Relaxed structures: P63/mmc Ru(10-10) on P-421c Pd4Se(100)

8 cells of Ru(10-10) on 3 of Pd4Se(100), with [1-210] along [010]; the film is strained by −0.2% and −2.6% in the plane and +1.1% along its normal. The learned potential PET-MAD placed the film on the substrate, for up to three pairs of terminations. DFT then relaxed up to 6 Å on each side of the interface, with the rest of the substrate held and the rest of the film rigid, and the same atoms of each slab alone.

The interface (Pd60Ru80Se15), relaxed in r2SCAN+rVV10:
155
Lattice="5.255 0 0 0 17.0317 0 0 0 38.4" pbc="T T F"
Se 2.663 2.848 7.223
Se 2.663 8.525 7.223
Se 2.663 14.202 7.223
Pd 3.904 4.776 8.072
Pd 3.904 10.453 8.072
Pd 3.904 16.13 8.072
Pd 4.542 1.968 8.487
Pd 4.542 7.645 8.487
Pd 4.542 13.323 8.487
Pd 1.958 0.989 8.674
Pd 1.958 6.666 8.674
Pd 1.958 12.344 8.674
Pd 1.343 3.781 9.045
Pd 1.343 9.458 9.045
Pd 1.343 15.136 9.045
Se 0.043 0.04 9.843
Se 0.043 5.717 9.843
Se 0.043 11.395 9.843
Pd 3.79 3.745 10.588
Pd 3.79 9.422 10.588
Pd 3.79 15.1 10.588
Pd 3.337 0.883 11.127
Pd 3.337 6.561 11.127
Pd 3.337 12.238 11.127
Pd 0.687 1.99 11.27
Pd 0.687 7.667 11.27
Pd 0.687 13.345 11.27
Pd 1.206 4.79 11.795
Pd 1.206 10.468 11.795
Pd 1.206 16.145 11.795
Se 2.627 2.839 12.504
Se 2.627 8.516 12.504
Se 2.627 14.193 12.504
Pd 4.037 4.797 13.178
Pd 4.037 10.474 13.178
Pd 4.037 16.152 13.178
Pd 4.581 1.958 13.721
Pd 4.581 7.636 13.721
Pd 4.581 13.313 13.721
Pd 1.953 0.88 13.913
Pd 1.953 6.557 13.913
Pd 1.953 12.235 13.913
Pd 1.357 3.689 14.435
Pd 1.38 9.404 14.412
Pd 1.395 15.081 14.448
Se 0.038 0.08 15.148
Se 5.218 5.686 15.065
Se 5.248 11.371 15.079
Pd 3.736 3.701 15.707
Pd 3.791 9.27 15.731
Pd 3.888 15.187 15.736
Pd 3.258 6.326 16.488
Pd 0.666 7.547 16.5
Pd 3.255 11.824 16.495
Pd 3.298 0.833 16.579
Pd 0.55 13.263 16.632
Pd 0.738 1.938 16.664
Pd 0.977 4.753 17.008
Pd 0.858 10.26 17.043
Pd 1.217 16.09 17.076
Se 2.777 14.002 17.414
Se 2.666 8.451 17.633
Se 3.884 2.848 17.898
Pd 4.236 15.683 18.69
Pd 4.548 7.4 18.84
Pd 1.7 3.105 18.91
Pd 1.767 11.913 18.894
Pd 4.075 10.213 19.192
Pd 4.388 12.991 19.187
Pd 2.126 0.421 19.284
Pd 4.583 4.764 19.308
Pd 1.916 5.919 19.298
Pd 4.804 1.217 19.43
Pd 1.514 14.517 19.381
Pd 1.378 9.236 19.518
Ru 3.119 3.145 21.121
Ru 3.054 7.472 21.123
Ru 0.43 11.618 21.112
Ru 3.072 11.683 21.149
Ru 3.069 15.914 21.143
Ru 0.417 16.03 21.131
Ru 0.433 3.158 21.181
Ru 0.468 7.378 21.171
Ru 1.766 1.023 21.917
Ru 1.781 5.314 21.91
Ru 4.387 5.269 21.925
Ru 4.386 9.563 21.897
Ru 1.742 13.822 21.927
Ru 4.394 13.778 21.874
Ru 4.372 1.057 21.984
Ru 1.759 9.535 22.003
Ru 1.769 3.165 23.433
Ru 4.386 7.415 23.432
Ru 4.379 15.932 23.434
Ru 4.382 3.163 23.495
Ru 1.769 7.418 23.495
Ru 1.758 11.683 23.459
Ru 4.389 11.678 23.463
Ru 1.756 15.937 23.47
Ru 0.442 1.028 24.239
Ru 3.062 1.035 24.247
Ru 0.448 5.29 24.228
Ru 3.076 5.29 24.233
Ru 0.446 9.55 24.239
Ru 0.444 13.808 24.219
Ru 3.074 13.808 24.223
Ru 3.084 9.545 24.251
Ru 0.451 3.164 25.824
Ru 3.072 3.163 25.829
Ru 0.445 7.417 25.823
Ru 3.077 7.416 25.831
Ru 0.447 11.68 25.823
Ru 3.072 11.681 25.823
Ru 0.443 15.934 25.823
Ru 3.073 15.932 25.822
Ru 1.76 1.033 26.603
Ru 4.387 1.033 26.603
Ru 1.76 5.291 26.603
Ru 4.387 5.291 26.603
Ru 1.76 9.549 26.603
Ru 4.387 9.549 26.603
Ru 1.76 13.807 26.603
Ru 4.387 13.807 26.603
Ru 1.761 3.16 28.181
Ru 4.388 3.16 28.181
Ru 1.761 7.418 28.181
Ru 4.388 7.418 28.181
Ru 1.761 11.676 28.181
Ru 4.388 11.676 28.181
Ru 1.761 15.934 28.181
Ru 4.388 15.934 28.181
Ru 0.446 1.032 28.969
Ru 3.074 1.032 28.969
Ru 0.446 5.289 28.969
Ru 3.074 5.289 28.969
Ru 0.446 9.547 28.969
Ru 3.074 9.547 28.969
Ru 0.446 13.805 28.969
Ru 3.074 13.805 28.969
Ru 0.449 3.157 30.496
Ru 3.077 3.157 30.496
Ru 0.449 7.415 30.496
Ru 3.077 7.415 30.496
Ru 0.449 11.673 30.496
Ru 3.077 11.673 30.496
Ru 0.449 15.931 30.496
Ru 3.077 15.931 30.496
Ru 1.761 1.028 31.188
Ru 4.389 1.028 31.188
Ru 1.761 5.286 31.188
Ru 4.389 5.286 31.188
Ru 1.761 9.544 31.188
Ru 4.389 9.544 31.188
Ru 1.761 13.802 31.188
Ru 4.389 13.802 31.188

The strained slab of P63/mmc Ru(10-10) alone (Ru80), relaxed in r2SCAN+rVV10:
80
Lattice="5.255 0 0 0 17.0317 0 0 0 23.04" pbc="T T F"
Ru 0.453 3.152 6.51
Ru 3.081 3.152 6.51
Ru 0.453 7.41 6.51
Ru 3.081 7.41 6.51
Ru 0.453 11.668 6.51
Ru 3.081 11.668 6.51
Ru 0.453 15.926 6.51
Ru 3.081 15.926 6.51
Ru 1.767 1.023 7.215
Ru 4.394 1.023 7.215
Ru 1.767 5.281 7.215
Ru 4.394 5.281 7.215
Ru 1.767 9.539 7.215
Ru 4.394 9.539 7.215
Ru 1.767 13.797 7.215
Ru 4.394 13.797 7.215
Ru 1.767 3.152 8.773
Ru 4.395 3.152 8.773
Ru 1.767 7.41 8.773
Ru 4.395 7.41 8.773
Ru 1.767 11.668 8.773
Ru 4.395 11.668 8.773
Ru 1.767 15.926 8.773
Ru 4.395 15.926 8.773
Ru 0.453 1.023 9.551
Ru 3.081 1.023 9.551
Ru 0.453 5.281 9.551
Ru 3.081 5.281 9.551
Ru 0.453 9.539 9.551
Ru 3.081 9.539 9.551
Ru 0.453 13.797 9.551
Ru 3.081 13.797 9.551
Ru 0.453 3.152 11.137
Ru 3.081 3.152 11.137
Ru 0.453 7.41 11.137
Ru 3.081 7.41 11.137
Ru 0.453 11.668 11.138
Ru 3.081 11.668 11.137
Ru 0.453 15.926 11.137
Ru 3.081 15.926 11.137
Ru 1.767 1.024 11.911
Ru 4.394 1.024 11.911
Ru 1.767 5.282 11.911
Ru 4.394 5.282 11.911
Ru 1.767 9.54 11.911
Ru 4.394 9.54 11.911
Ru 1.767 13.797 11.911
Ru 4.394 13.797 11.911
Ru 1.768 3.151 13.49
Ru 4.395 3.151 13.49
Ru 1.768 7.409 13.49
Ru 4.395 7.409 13.49
Ru 1.768 11.667 13.49
Ru 4.395 11.667 13.49
Ru 1.768 15.925 13.49
Ru 4.395 15.925 13.49
Ru 0.453 1.022 14.277
Ru 3.081 1.022 14.277
Ru 0.453 5.28 14.277
Ru 3.081 5.28 14.277
Ru 0.453 9.538 14.277
Ru 3.081 9.538 14.277
Ru 0.453 13.796 14.277
Ru 3.081 13.796 14.277
Ru 0.456 3.148 15.804
Ru 3.084 3.148 15.804
Ru 0.456 7.406 15.804
Ru 3.084 7.406 15.804
Ru 0.456 11.664 15.804
Ru 3.084 11.664 15.804
Ru 0.456 15.921 15.804
Ru 3.084 15.921 15.804
Ru 1.768 1.019 16.497
Ru 4.396 1.019 16.497
Ru 1.768 5.277 16.497
Ru 4.396 5.277 16.497
Ru 1.768 9.535 16.497
Ru 4.396 9.535 16.497
Ru 1.768 13.793 16.497
Ru 4.396 13.793 16.497

The interface (Pd60Ru80Se15), relaxed in r2SCAN+rVV10:
155
Lattice="5.255 0 0 0 17.0317 0 0 0 38.4" pbc="T T F"
Pd 3.844 4.692 7.384
Pd 3.844 10.369 7.384
Pd 3.844 16.046 7.384
Pd 4.522 2.062 7.935
Pd 4.522 7.739 7.935
Pd 4.522 13.416 7.935
Pd 2.035 1.083 8.09
Pd 2.035 6.76 8.09
Pd 2.035 12.438 8.09
Pd 1.436 3.743 8.352
Pd 1.436 9.42 8.352
Pd 1.436 15.097 8.352
Se 0.074 5.673 8.969
Se 0.074 11.35 8.969
Se 0.074 17.027 8.969
Pd 3.772 3.767 9.897
Pd 3.772 9.444 9.897
Pd 3.772 15.121 9.897
Pd 3.406 0.884 10.426
Pd 3.406 6.561 10.426
Pd 3.406 12.239 10.426
Pd 0.714 1.993 10.54
Pd 0.714 7.67 10.54
Pd 0.714 13.347 10.54
Pd 1.185 4.824 11.051
Pd 1.185 10.501 11.051
Pd 1.185 16.178 11.051
Se 2.608 2.839 11.794
Se 2.608 8.516 11.794
Se 2.608 14.193 11.794
Pd 4.037 4.797 12.451
Pd 4.037 10.474 12.451
Pd 4.037 16.152 12.451
Pd 4.581 1.958 12.994
Pd 4.581 7.636 12.994
Pd 4.581 13.313 12.994
Pd 1.953 0.88 13.186
Pd 1.953 6.557 13.186
Pd 1.953 12.235 13.186
Pd 1.41 3.719 13.729
Pd 1.41 9.396 13.729
Pd 1.41 15.073 13.729
Se 0.012 0.012 14.417
Se 0.004 5.692 14.381
Se 0 11.398 14.37
Pd 3.893 9.405 15.047
Pd 3.873 3.769 15.127
Pd 3.884 15.081 15.073
Pd 3.255 1.008 15.507
Pd 3.256 6.475 15.635
Pd 3.341 12.199 15.657
Pd 0.631 1.933 15.921
Pd 0.637 7.615 15.869
Pd 0.682 13.31 15.908
Pd 1.322 10.442 16.189
Pd 1.339 16.136 16.362
Pd 1.075 4.782 16.472
Se 2.702 8.482 16.945
Se 2.62 2.892 17
Se 2.718 14.143 16.984
Pd 4.086 16.446 17.464
Pd 4.293 10.384 17.646
Pd 3.513 4.964 18.174
Pd 1.999 1.081 18.502
Pd 4.52 2.225 18.461
Pd 4.811 13.997 18.526
Se 0.398 5.93 18.598
Pd 1.873 10.034 18.739
Pd 2.4 12.649 19.105
Pd 2.026 15.441 19.05
Pd 2.493 7.363 19.212
Pd 1.383 3.65 19.32
Pd 5.019 8.252 19.251
Se 0.046 11.723 19.39
Se 5.228 16.914 19.456
Ru 3.596 5.65 20.947
Ru 3.558 9.877 20.929
Ru 0.965 1.497 21.015
Ru 3.568 1.463 20.951
Ru 0.979 5.728 20.975
Ru 0.954 14.139 21.026
Ru 3.561 14.2 21.006
Ru 0.933 9.877 21.087
Ru 4.905 3.552 21.742
Ru 2.289 3.608 21.795
Ru 2.283 7.783 21.831
Ru 4.878 7.816 21.831
Ru 4.875 12.024 21.794
Ru 2.283 12.068 21.808
Ru 2.274 16.293 21.776
Ru 4.888 16.308 21.782
Ru 2.277 1.42 23.291
Ru 4.894 1.425 23.292
Ru 4.911 5.668 23.287
Ru 2.274 9.922 23.325
Ru 2.268 14.185 23.344
Ru 4.886 14.185 23.303
Ru 2.285 5.663 23.35
Ru 4.881 9.934 23.353
Ru 0.963 3.545 24.079
Ru 3.598 3.544 24.09
Ru 0.96 7.795 24.108
Ru 3.585 7.796 24.109
Ru 0.951 12.061 24.095
Ru 3.572 12.056 24.109
Ru 0.955 16.324 24.079
Ru 3.58 16.327 24.085
Ru 0.958 1.414 25.672
Ru 3.584 1.413 25.679
Ru 0.958 5.667 25.676
Ru 3.588 5.667 25.68
Ru 0.956 9.931 25.682
Ru 3.581 9.93 25.694
Ru 0.952 14.19 25.683
Ru 3.586 14.19 25.683
Ru 2.27 3.542 26.462
Ru 4.898 3.542 26.462
Ru 2.27 7.8 26.462
Ru 4.898 7.8 26.462
Ru 2.27 12.058 26.462
Ru 4.898 12.058 26.462
Ru 2.27 16.316 26.462
Ru 4.898 16.316 26.462
Ru 2.271 1.412 28.041
Ru 4.898 1.412 28.041
Ru 2.271 5.67 28.041
Ru 4.898 5.67 28.041
Ru 2.271 9.928 28.041
Ru 4.898 9.928 28.041
Ru 2.271 14.186 28.041
Ru 4.898 14.186 28.041
Ru 0.956 3.541 28.828
Ru 3.584 3.541 28.828
Ru 0.956 7.799 28.828
Ru 3.584 7.799 28.828
Ru 0.956 12.057 28.828
Ru 3.584 12.057 28.828
Ru 0.956 16.315 28.828
Ru 3.584 16.315 28.828
Ru 0.959 1.409 30.355
Ru 3.587 1.409 30.355
Ru 0.959 5.667 30.355
Ru 3.587 5.667 30.355
Ru 0.959 9.924 30.355
Ru 3.587 9.924 30.355
Ru 0.959 14.182 30.355
Ru 3.587 14.182 30.355
Ru 2.272 3.537 31.047
Ru 4.899 3.537 31.047
Ru 2.272 7.795 31.047
Ru 4.899 7.795 31.047
Ru 2.272 12.053 31.047
Ru 4.899 12.053 31.047
Ru 2.272 16.311 31.047
Ru 4.899 16.311 31.047
